Relaxed structures from a DFT study of a neutral Sn atom on Si's site in H-covered Si(001)-2×1, strained by −1.5% in its plane

They can include metastable forms, forms that only their symmetry keeps from distorting, and reference structures, such as a clean host or a free molecule. Many lattices were held, and may come from another functional. Learned potentials proposed many of the starting structures, and made any amorphous part.

A slab (48 H, 223 Si and 1 Sn atoms), relaxed in r2SCAN+rVV10 with the first 64 atoms held:
272
Lattice="15.1441 0 0 0 15.1441 0 0 0 32.5" pbc="T T F"
H 1.122 1.893 6
H 2.664 1.893 6
H 4.908 1.893 6
H 6.45 1.893 6
H 8.694 1.893 6
H 10.236 1.893 6
H 12.48 1.893 6
H 14.022 1.893 6
H 1.122 5.679 6
H 2.664 5.679 6
H 4.908 5.679 6
H 6.45 5.679 6
H 8.694 5.679 6
H 10.236 5.679 6
H 12.48 5.679 6
H 14.022 5.679 6
H 1.122 9.465 6
H 2.664 9.465 6
H 4.908 9.465 6
H 6.45 9.465 6
H 8.694 9.465 6
H 10.236 9.465 6
H 12.48 9.465 6
H 14.022 9.465 6
H 1.122 13.251 6
H 2.664 13.251 6
H 4.908 13.251 6
H 6.45 13.251 6
H 8.694 13.251 6
H 10.236 13.251 6
H 12.48 13.251 6
H 14.022 13.251 6
Si 0 1.893 6.98
Si 3.786 1.893 6.98
Si 7.572 1.893 6.98
Si 11.358 1.893 6.98
Si 0 5.679 6.98
Si 3.786 5.679 6.98
Si 7.572 5.679 6.98
Si 11.358 5.679 6.98
Si 0 9.465 6.98
Si 3.786 9.465 6.98
Si 7.572 9.465 6.98
Si 11.358 9.465 6.98
Si 0 13.251 6.98
Si 3.786 13.251 6.98
Si 7.572 13.251 6.98
Si 11.358 13.251 6.98
Si 0 0 8.354
Si 3.786 0 8.354
Si 7.572 0 8.354
Si 11.358 0 8.354
Si 0 3.786 8.354
Si 3.786 3.786 8.354
Si 7.572 3.786 8.354
Si 11.358 3.786 8.354
Si 0 7.572 8.354
Si 3.786 7.572 8.354
Si 7.572 7.572 8.354
Si 11.358 7.572 8.354
Si 0 11.358 8.354
Si 3.786 11.358 8.354
Si 7.572 11.358 8.354
Si 11.358 11.358 8.354
Si 1.893 0.002 9.719
Si 5.679 0 9.727
Si 9.465 0 9.72
Si 13.251 0 9.727
Si 1.893 3.786 9.719
Si 5.679 3.786 9.727
Si 9.465 3.786 9.72
Si 13.251 3.786 9.727
Si 1.893 7.572 9.719
Si 5.679 7.572 9.727
Si 9.465 7.572 9.72
Si 13.251 7.572 9.727
Si 1.893 11.357 9.719
Si 5.679 11.358 9.727
Si 9.465 11.358 9.72
Si 13.251 11.359 9.727
Si 1.894 1.895 11.089
Si 5.679 1.893 11.101
Si 9.466 1.893 11.089
Si 13.252 1.894 11.101
Si 1.893 5.679 11.088
Si 5.679 5.679 11.101
Si 9.465 5.679 11.089
Si 13.252 5.679 11.101
Si 1.893 9.464 11.088
Si 5.678 9.465 11.101
Si 9.465 9.465 11.089
Si 13.252 9.465 11.101
Si 1.894 13.252 11.083
Si 5.679 13.251 11.101
Si 9.466 13.251 11.088
Si 13.253 13.252 11.101
Si 0.009 1.894 12.468
Si 3.779 1.894 12.468
Si 7.579 1.893 12.467
Si 11.353 1.894 12.467
Si 0.008 5.679 12.467
Si 3.778 5.679 12.467
Si 7.579 5.679 12.467
Si 11.352 5.68 12.467
Si 0.008 9.464 12.468
Si 3.778 9.464 12.467
Si 7.579 9.465 12.467
Si 11.352 9.466 12.467
Si 0.012 13.251 12.463
Si 3.775 13.251 12.463
Si 7.58 13.251 12.466
Si 11.351 13.252 12.466
Si 0.018 -0.001 13.836
Si 3.771 -0.001 13.836
Si 7.584 -0.001 13.838
Si 11.349 0 13.839
Si 0.014 3.788 13.841
Si 3.775 3.788 13.84
Si 7.584 3.786 13.839
Si 11.35 3.787 13.84
Si 0.014 7.571 13.841
Si 3.774 7.571 13.84
Si 7.583 7.572 13.839
Si 11.349 7.573 13.839
Si 0.017 11.36 13.836
Si 3.771 11.36 13.836
Si 7.584 11.358 13.838
Si 11.349 11.359 13.838
Si 1.895 0.003 15.24
Si 9.467 0 15.233
Si 1.895 3.788 15.239
Si 5.68 3.787 15.188
Si 9.467 3.785 15.233
Si 13.254 3.788 15.189
Si 1.894 7.572 15.239
Si 5.678 7.571 15.188
Si 9.466 7.573 15.233
Si 13.253 7.572 15.189
Si 1.894 11.356 15.239
Si 5.674 11.364 15.18
Si 9.466 11.358 15.233
Si 13.258 11.364 15.181
Si 5.675 15.139 15.18
Si 13.259 15.139 15.181
Si 5.67 1.885 16.539
Si 13.263 1.886 16.54
Si 5.669 9.473 16.539
Si 13.263 9.474 16.54
Si 1.895 1.898 16.625
Si 9.466 1.893 16.616
Si 1.895 5.68 16.624
Si 5.681 5.679 16.555
Si 9.467 5.679 16.615
Si 13.253 5.68 16.556
Si 1.894 9.462 16.625
Si 9.466 9.465 16.616
Si 1.895 13.252 16.619
Si 5.678 13.251 16.55
Si 9.467 13.251 16.615
Si 13.256 13.252 16.551
Si 7.525 1.882 17.939
Si 11.407 1.881 17.94
Si 7.525 9.477 17.939
Si 11.407 9.477 17.94
Si 3.824 1.897 17.963
Si 15.11 1.897 17.963
Si 3.824 5.68 17.964
Si 7.543 5.679 17.958
Si 11.39 5.679 17.959
Si 15.111 5.68 17.964
Si 3.824 9.462 17.963
Si 15.109 9.463 17.963
Si 3.821 13.251 17.959
Si 7.538 13.251 17.953
Si 11.395 13.251 17.954
Si 15.113 13.252 17.96
Si 3.836 0.001 19.333
Si 15.1 0.001 19.333
Si 3.843 3.79 19.342
Si 7.505 3.769 19.309
Si 11.429 3.769 19.31
Si 15.092 3.79 19.342
Si 3.843 7.569 19.342
Si 7.504 7.59 19.309
Si 11.428 7.59 19.31
Si 15.091 7.57 19.342
Si 3.836 11.358 19.333
Si 7.525 11.36 19.327
Si 11.41 11.36 19.328
Si 15.1 11.358 19.333
Si 7.525 15.143 19.327
Si 11.41 15.142 19.328
Si 9.467 3.659 20.522
Si 9.466 7.7 20.522
Si 1.896 0.001 20.611
Si 1.896 3.784 20.609
Si 1.895 7.575 20.609
Si 1.896 11.357 20.611
Si 9.467 11.379 20.603
Si 9.467 15.124 20.603
Si 5.683 0 20.796
Si 13.253 0 20.796
Si 5.69 3.792 20.817
Si 13.245 3.792 20.816
Si 5.689 7.567 20.817
Si 13.245 7.567 20.816
Si 5.683 11.358 20.796
Si 13.253 11.358 20.796
Si 9.467 1.855 21.945
Si 1.896 5.68 21.939
Si 9.467 9.505 21.945
Si 1.897 13.251 21.948
Si 9.469 13.252 21.946
Si 1.897 1.894 21.951
Sn 9.465 5.68 22
Si 1.897 9.465 21.951
Si 5.684 1.89 22.208
Si 13.253 1.891 22.208
Si 5.674 5.679 22.248
Si 13.261 5.68 22.246
Si 5.684 9.468 22.209
Si 13.252 9.468 22.209
Si 5.684 13.251 22.202
Si 13.256 13.251 22.201
Si 0.126 5.679 23.45
Si 11.259 13.252 23.449
Si 0.106 1.893 23.457
Si 3.687 1.894 23.457
Si 7.683 1.896 23.454
Si 11.254 1.897 23.452
Si 3.664 5.68 23.452
Si 0.106 9.465 23.457
Si 3.687 9.466 23.457
Si 7.683 9.463 23.455
Si 11.253 9.463 23.453
Si 0.107 13.251 23.454
Si 3.688 13.252 23.453
Si 7.68 13.251 23.451
Si 7.548 5.679 23.674
Si 11.386 5.68 23.671
Si 0.697 -0.001 24.696
Si 3.096 0 24.696
Si 8.27 -0.001 24.692
Si 10.67 -0.001 24.691
Si 0.697 3.786 24.697
Si 3.094 3.785 24.698
Si 0.697 7.573 24.698
Si 3.094 7.574 24.698
Si 0.697 11.359 24.696
Si 3.097 11.36 24.696
Si 8.27 11.359 24.692
Si 10.669 11.36 24.691
Si 8.262 3.747 24.775
Si 10.676 3.748 24.774
Si 8.261 7.611 24.775
Si 10.676 7.611 24.774
H 7.712 0 26.076
H 11.229 0.001 26.074
H 0.132 3.792 26.078
H 3.657 3.792 26.08
H 0.133 7.566 26.079
H 3.658 7.568 26.08
H 0.139 11.361 26.08
H 3.654 11.362 26.08
H 7.712 11.359 26.076
H 11.228 11.359 26.074
H 0.139 15.142 26.08
H 3.654 15.142 26.08
H 7.746 3.603 26.169
H 11.193 3.604 26.167
H 7.745 7.755 26.169
H 11.193 7.755 26.168

A slab (48 H, 223 Si and 1 Sn atoms), relaxed in r2SCAN+rVV10 with the first 64 atoms held:
272
Lattice="15.1441 0 0 0 15.1441 0 0 0 32.5" pbc="T T F"
H 1.122 1.893 6
H 2.664 1.893 6
H 4.908 1.893 6
H 6.45 1.893 6
H 8.694 1.893 6
H 10.236 1.893 6
H 12.48 1.893 6
H 14.022 1.893 6
H 1.122 5.679 6
H 2.664 5.679 6
H 4.908 5.679 6
H 6.45 5.679 6
H 8.694 5.679 6
H 10.236 5.679 6
H 12.48 5.679 6
H 14.022 5.679 6
H 1.122 9.465 6
H 2.664 9.465 6
H 4.908 9.465 6
H 6.45 9.465 6
H 8.694 9.465 6
H 10.236 9.465 6
H 12.48 9.465 6
H 14.022 9.465 6
H 1.122 13.251 6
H 2.664 13.251 6
H 4.908 13.251 6
H 6.45 13.251 6
H 8.694 13.251 6
H 10.236 13.251 6
H 12.48 13.251 6
H 14.022 13.251 6
Si 0 1.893 6.98
Si 3.786 1.893 6.98
Si 7.572 1.893 6.98
Si 11.358 1.893 6.98
Si 0 5.679 6.98
Si 3.786 5.679 6.98
Si 7.572 5.679 6.98
Si 11.358 5.679 6.98
Si 0 9.465 6.98
Si 3.786 9.465 6.98
Si 7.572 9.465 6.98
Si 11.358 9.465 6.98
Si 0 13.251 6.98
Si 3.786 13.251 6.98
Si 7.572 13.251 6.98
Si 11.358 13.251 6.98
Si 0 0 8.354
Si 3.786 0 8.354
Si 7.572 0 8.354
Si 11.358 0 8.354
Si 0 3.786 8.354
Si 3.786 3.786 8.354
Si 7.572 3.786 8.354
Si 11.358 3.786 8.354
Si 0 7.572 8.354
Si 3.786 7.572 8.354
Si 7.572 7.572 8.354
Si 11.358 7.572 8.354
Si 0 11.358 8.354
Si 3.786 11.358 8.354
Si 7.572 11.358 8.354
Si 11.358 11.358 8.354
Si 1.893 -0.001 9.72
Si 5.679 0 9.726
Si 9.465 0 9.72
Si 13.251 -0.001 9.722
Si 1.893 3.785 9.721
Si 5.679 3.786 9.727
Si 9.465 3.786 9.721
Si 13.251 3.785 9.726
Si 1.893 7.572 9.721
Si 5.679 7.572 9.727
Si 9.465 7.572 9.721
Si 13.251 7.572 9.726
Si 1.893 11.358 9.721
Si 5.679 11.358 9.727
Si 9.465 11.358 9.721
Si 13.251 11.358 9.726
Si 1.893 1.892 11.09
Si 5.678 1.892 11.101
Si 9.464 1.892 11.09
Si 13.25 1.888 11.096
Si 1.893 5.678 11.089
Si 5.679 5.679 11.101
Si 9.465 5.679 11.09
Si 13.251 5.678 11.1
Si 1.893 9.465 11.09
Si 5.679 9.465 11.101
Si 9.465 9.465 11.09
Si 13.251 9.464 11.1
Si 1.893 13.251 11.09
Si 5.678 13.252 11.101
Si 9.464 13.251 11.09
Si 13.25 13.254 11.097
Si 0.003 1.887 12.464
Si 3.779 1.892 12.468
Si 7.577 1.892 12.469
Si 11.353 1.887 12.464
Si 0.005 5.678 12.467
Si 3.779 5.679 12.468
Si 7.578 5.679 12.468
Si 11.352 5.678 12.467
Si 0.005 9.464 12.467
Si 3.779 9.466 12.468
Si 7.579 9.465 12.468
Si 11.352 9.464 12.467
Si 0.003 13.254 12.464
Si 3.779 13.253 12.469
Si 7.577 13.252 12.469
Si 11.353 13.254 12.464
Si 0.01 -0.001 13.844
Si 3.774 0 13.844
Si 7.58 0 13.844
Si 11.345 -0.001 13.844
Si 0.003 3.779 13.833
Si 3.774 3.785 13.84
Si 7.581 3.785 13.84
Si 11.352 3.779 13.832
Si 0.009 7.571 13.84
Si 3.774 7.572 13.84
Si 7.583 7.572 13.841
Si 11.348 7.571 13.84
Si 0.003 11.362 13.833
Si 3.774 11.359 13.84
Si 7.581 11.358 13.84
Si 11.352 11.362 13.834
Si 1.893 0 15.242
Si 5.677 0 15.197
Si 9.461 -0.001 15.241
Si 1.883 3.775 15.223
Si 5.677 3.786 15.193
Si 9.472 3.774 15.223
Si 13.25 3.784 15.191
Si 1.891 7.571 15.234
Si 5.678 7.572 15.191
Si 9.466 7.572 15.235
Si 13.251 7.57 15.194
Si 1.883 11.369 15.223
Si 5.678 11.358 15.193
Si 9.472 11.368 15.223
Si 13.25 11.357 15.193
Si 13.249 15.142 15.195
Si 1.893 1.894 16.623
Si 5.676 1.895 16.562
Si 9.46 1.894 16.622
Si 13.249 1.892 16.558
Si 1.879 5.664 16.599
Si 5.678 5.681 16.557
Si 9.478 5.663 16.599
Si 13.251 5.677 16.559
Si 1.878 9.48 16.599
Si 5.677 9.463 16.557
Si 9.477 9.48 16.599
Si 13.249 9.463 16.559
Si 1.893 13.249 16.623
Si 5.676 13.249 16.562
Si 9.459 13.249 16.623
Si 13.248 13.249 16.559
Si 3.797 5.656 17.936
Si 7.559 5.656 17.936
Si 3.796 9.487 17.936
Si 7.558 9.488 17.936
Si 3.818 1.895 17.971
Si 7.534 1.895 17.971
Si 11.387 1.894 17.962
Si 15.111 1.895 17.963
Si 11.39 5.678 17.963
Si 15.111 5.679 17.963
Si 11.389 9.464 17.963
Si 15.11 9.464 17.963
Si 3.818 13.248 17.971
Si 7.534 13.249 17.971
Si 11.386 13.248 17.963
Si 15.11 13.249 17.963
Si 3.707 7.572 19.243
Si 7.647 7.572 19.243
Si 3.832 0 19.346
Si 7.519 0 19.346
Si 11.398 -0.001 19.333
Si 15.099 0 19.333
Si 3.832 3.788 19.35
Si 7.521 3.789 19.35
Si 11.402 3.786 19.338
Si 15.096 3.787 19.339
Si 11.418 7.571 19.341
Si 15.082 7.571 19.343
Si 3.832 11.354 19.349
Si 7.521 11.355 19.349
Si 11.402 11.356 19.338
Si 15.096 11.355 19.339
Si 1.89 0 20.621
Si 9.462 -0.001 20.619
Si 1.89 3.785 20.622
Si 9.464 3.786 20.621
Si 1.862 7.572 20.629
Si 9.493 7.572 20.627
Si 1.889 11.357 20.622
Si 9.464 11.357 20.621
Si 5.676 0 20.819
Si 13.249 -0.001 20.788
Si 5.677 3.759 20.825
Si 13.249 3.786 20.801
Sn 5.677 7.572 20.841
Si 13.249 7.571 20.804
Si 5.677 11.385 20.825
Si 13.249 11.355 20.801
Si 1.889 1.893 21.96
Si 9.464 1.893 21.958
Si 1.9 5.673 21.969
Si 9.455 5.673 21.967
Si 1.899 9.47 21.969
Si 9.455 9.47 21.968
Si 1.889 13.25 21.959
Si 9.464 13.251 21.959
Si 5.677 1.879 22.23
Si 13.25 1.886 22.196
Si 13.249 5.679 22.209
Si 13.249 9.463 22.209
Si 5.676 13.265 22.23
Si 13.249 13.256 22.196
Si 5.677 5.536 22.357
Si 5.677 9.607 22.357
Si 0.091 1.887 23.455
Si 3.671 1.895 23.476
Si 7.684 1.895 23.476
Si 11.264 1.887 23.453
Si 3.654 5.645 23.526
Si 7.701 5.646 23.525
Si 0.098 5.675 23.466
Si 11.256 5.676 23.465
Si 0.098 9.467 23.466
Si 3.654 9.498 23.526
Si 7.7 9.498 23.525
Si 11.255 9.467 23.465
Si 3.67 13.248 23.476
Si 7.683 13.247 23.476
Si 0.09 13.255 23.455
Si 11.264 13.255 23.453
Si 0.679 -0.001 24.702
Si 3.077 0 24.708
Si 8.277 -0.001 24.707
Si 10.675 -0.001 24.7
Si 0.648 3.773 24.714
Si 10.707 3.773 24.712
Si 0.683 7.571 24.709
Si 3.084 7.572 24.731
Si 8.27 7.572 24.73
Si 10.67 7.572 24.709
Si 0.648 11.369 24.714
Si 10.707 11.37 24.714
Si 3.038 3.758 24.753
Si 8.317 3.759 24.751
Si 3.038 11.385 24.753
Si 8.317 11.385 24.751
H 0.11 -0.001 26.082
H 11.245 -0.001 26.079
H 3.593 3.738 26.138
H 7.764 3.738 26.137
H 0.055 3.769 26.084
H 11.3 3.769 26.081
H 0.114 7.57 26.088
H 3.625 7.573 26.122
H 7.729 7.572 26.121
H 11.24 7.573 26.088
H 0.055 11.372 26.084
H 3.592 11.405 26.138
H 7.765 11.403 26.137
H 11.3 11.375 26.083
H 3.632 15.142 26.094
H 7.724 15.142 26.093

A slab (48 H, 223 Si and 1 Sn atoms), relaxed in r2SCAN+rVV10 with the first 64 atoms held:
272
Lattice="15.1441 0 0 0 15.1441 0 0 0 32.5" pbc="T T F"
H 1.122 1.893 6
H 2.664 1.893 6
H 4.908 1.893 6
H 6.45 1.893 6
H 8.694 1.893 6
H 10.236 1.893 6
H 12.48 1.893 6
H 14.022 1.893 6
H 1.122 5.679 6
H 2.664 5.679 6
H 4.908 5.679 6
H 6.45 5.679 6
H 8.694 5.679 6
H 10.236 5.679 6
H 12.48 5.679 6
H 14.022 5.679 6
H 1.122 9.465 6
H 2.664 9.465 6
H 4.908 9.465 6
H 6.45 9.465 6
H 8.694 9.465 6
H 10.236 9.465 6
H 12.48 9.465 6
H 14.022 9.465 6
H 1.122 13.251 6
H 2.664 13.251 6
H 4.908 13.251 6
H 6.45 13.251 6
H 8.694 13.251 6
H 10.236 13.251 6
H 12.48 13.251 6
H 14.022 13.251 6
Si 0 1.893 6.98
Si 3.786 1.893 6.98
Si 7.572 1.893 6.98
Si 11.358 1.893 6.98
Si 0 5.679 6.98
Si 3.786 5.679 6.98
Si 7.572 5.679 6.98
Si 11.358 5.679 6.98
Si 0 9.465 6.98
Si 3.786 9.465 6.98
Si 7.572 9.465 6.98
Si 11.358 9.465 6.98
Si 0 13.251 6.98
Si 3.786 13.251 6.98
Si 7.572 13.251 6.98
Si 11.358 13.251 6.98
Si 0 0 8.354
Si 3.786 0 8.354
Si 7.572 0 8.354
Si 11.358 0 8.354
Si 0 3.786 8.354
Si 3.786 3.786 8.354
Si 7.572 3.786 8.354
Si 11.358 3.786 8.354
Si 0 7.572 8.354
Si 3.786 7.572 8.354
Si 7.572 7.572 8.354
Si 11.358 7.572 8.354
Si 0 11.358 8.354
Si 3.786 11.358 8.354
Si 7.572 11.358 8.354
Si 11.358 11.358 8.354
Si 1.893 0 9.716
Si 5.679 0 9.727
Si 9.465 0 9.72
Si 13.251 -0.001 9.727
Si 1.893 3.786 9.72
Si 5.679 3.786 9.727
Si 9.465 3.786 9.721
Si 13.251 3.785 9.727
Si 1.893 7.572 9.719
Si 5.679 7.573 9.727
Si 9.465 7.572 9.721
Si 13.251 7.572 9.727
Si 1.893 11.358 9.72
Si 5.679 11.359 9.727
Si 9.465 11.358 9.721
Si 13.251 11.358 9.727
Si 1.893 1.889 11.084
Si 5.68 1.893 11.102
Si 9.465 1.892 11.089
Si 13.25 1.892 11.102
Si 1.893 5.679 11.088
Si 5.679 5.679 11.101
Si 9.465 5.679 11.09
Si 13.252 5.678 11.102
Si 1.893 9.465 11.088
Si 5.679 9.466 11.102
Si 9.465 9.465 11.09
Si 13.252 9.465 11.102
Si 1.892 13.255 11.084
Si 5.679 13.252 11.102
Si 9.464 13.252 11.09
Si 13.25 13.251 11.102
Si 0.01 1.888 12.463
Si 3.776 1.889 12.463
Si 7.58 1.892 12.469
Si 11.35 1.891 12.469
Si 0.008 5.678 12.467
Si 3.778 5.679 12.467
Si 7.579 5.679 12.468
Si 11.352 5.678 12.468
Si 0.008 9.465 12.467
Si 3.778 9.466 12.467
Si 7.578 9.466 12.468
Si 11.352 9.465 12.469
Si 0.009 13.255 12.464
Si 3.775 13.256 12.463
Si 7.579 13.252 12.469
Si 11.349 13.251 12.469
Si 0.01 -0.001 13.843
Si 3.774 0.001 13.842
Si 7.582 0 13.844
Si 11.346 -0.001 13.843
Si 0.018 3.779 13.833
Si 3.767 3.781 13.832
Si 7.583 3.786 13.841
Si 11.346 3.785 13.841
Si 0.012 7.571 13.841
Si 3.773 7.572 13.84
Si 7.582 7.572 13.84
Si 11.348 7.572 13.84
Si 0.018 11.363 13.832
Si 3.767 11.364 13.833
Si 7.582 11.359 13.841
Si 11.345 11.359 13.841
Si 1.892 0 15.239
Si 5.677 0 15.194
Si 9.464 0 15.24
Si 1.893 3.785 15.238
Si 5.669 3.775 15.177
Si 9.465 3.788 15.24
Si 13.261 3.773 15.177
Si 1.893 7.571 15.239
Si 5.677 7.572 15.19
Si 9.465 7.572 15.234
Si 13.253 7.571 15.19
Si 1.892 11.358 15.238
Si 5.668 11.369 15.177
Si 9.464 11.356 15.24
Si 13.26 11.369 15.177
Si 13.249 15.143 15.195
Si 5.663 5.663 16.535
Si 13.267 5.661 16.535
Si 5.662 9.481 16.535
Si 13.265 9.481 16.535
Si 1.891 1.893 16.621
Si 5.676 1.894 16.558
Si 9.463 1.895 16.622
Si 13.25 1.892 16.558
Si 1.893 5.678 16.623
Si 9.465 5.684 16.621
Si 1.892 9.464 16.623
Si 9.464 9.46 16.622
Si 9.463 13.25 16.623
Si 13.249 13.249 16.558
Si 1.891 13.251 16.621
Si 5.676 13.251 16.558
Si 7.516 5.66 17.936
Si 11.414 5.659 17.935
Si 7.515 9.485 17.936
Si 11.413 9.485 17.936
Si 3.817 1.892 17.964
Si 7.537 1.896 17.965
Si 11.389 1.895 17.965
Si 15.109 1.892 17.964
Si 3.82 5.678 17.964
Si 15.11 5.678 17.964
Si 3.819 9.464 17.964
Si 15.109 9.465 17.964
Si 7.536 13.249 17.965
Si 11.388 13.248 17.965
Si 3.817 13.251 17.964
Si 15.109 13.25 17.964
Si 7.379 7.572 19.248
Si 11.549 7.572 19.247
Si 3.831 -0.001 19.339
Si 7.521 0 19.337
Si 11.403 0 19.337
Si 15.093 -0.001 19.339
Si 3.832 3.786 19.338
Si 7.521 3.789 19.343
Si 11.406 3.788 19.342
Si 15.095 3.786 19.338
Si 3.821 7.571 19.343
Si 15.107 7.572 19.343
Si 3.83 11.357 19.338
Si 7.52 11.356 19.343
Si 11.404 11.355 19.343
Si 15.094 11.357 19.338
Si 9.462 -0.001 20.614
Si 1.891 3.784 20.616
Si 9.463 3.752 20.62
Si 1.892 7.571 20.615
Sn 9.465 7.571 20.627
Si 1.89 11.357 20.616
Si 9.461 11.391 20.621
Si 1.89 15.142 20.616
Si 5.677 -0.001 20.805
Si 13.247 -0.001 20.804
Si 5.676 3.785 20.807
Si 13.251 3.784 20.806
Si 5.648 7.572 20.819
Si 13.28 7.572 20.818
Si 5.674 11.359 20.807
Si 13.249 11.358 20.806
Si 1.891 1.891 21.955
Si 9.462 1.874 21.956
Si 1.891 5.678 21.953
Si 1.891 9.464 21.954
Si 1.89 13.25 21.955
Si 9.461 13.268 21.957
Si 9.463 5.535 22.075
Si 9.462 9.607 22.075
Si 5.678 1.892 22.213
Si 13.247 1.891 22.213
Si 5.683 5.67 22.223
Si 13.242 5.67 22.222
Si 5.683 9.473 22.224
Si 13.241 9.473 22.223
Si 5.677 13.251 22.214
Si 13.246 13.251 22.213
Si 0.101 1.892 23.461
Si 3.68 1.892 23.461
Si 7.675 1.892 23.466
Si 11.249 1.892 23.465
Si 7.652 5.643 23.533
Si 11.274 5.642 23.532
Si 0.102 5.678 23.46
Si 3.679 5.677 23.461
Si 0.102 9.466 23.461
Si 3.679 9.466 23.462
Si 7.651 9.5 23.533
Si 11.273 9.5 23.533
Si 7.674 13.25 23.466
Si 11.249 13.25 23.465
Si 0.1 13.251 23.461
Si 3.679 13.251 23.461
Si 0.69 0 24.702
Si 3.09 0 24.702
Si 8.261 -0.001 24.703
Si 10.662 -0.001 24.703
Si 0.691 3.785 24.702
Si 3.09 3.785 24.703
Si 0.69 7.572 24.701
Si 3.09 7.571 24.702
Si 8.263 7.571 24.717
Si 10.664 7.571 24.716
Si 0.69 11.359 24.703
Si 3.089 11.358 24.704
Si 8.259 3.752 24.768
Si 10.668 3.751 24.767
Si 8.258 11.391 24.768
Si 10.667 11.391 24.768
H 0.132 0 26.086
H 3.648 -0.001 26.086
H 7.704 -0.001 26.087
H 11.221 -0.001 26.087
H 0.131 3.785 26.086
H 3.649 3.784 26.086
H 0.132 7.571 26.085
H 3.648 7.572 26.086
H 7.729 7.572 26.11
H 11.2 7.571 26.109
H 0.131 11.358 26.087
H 3.648 11.359 26.087
H 7.707 3.678 26.152
H 11.221 3.677 26.152
H 7.706 11.464 26.153
H 11.22 11.465 26.153
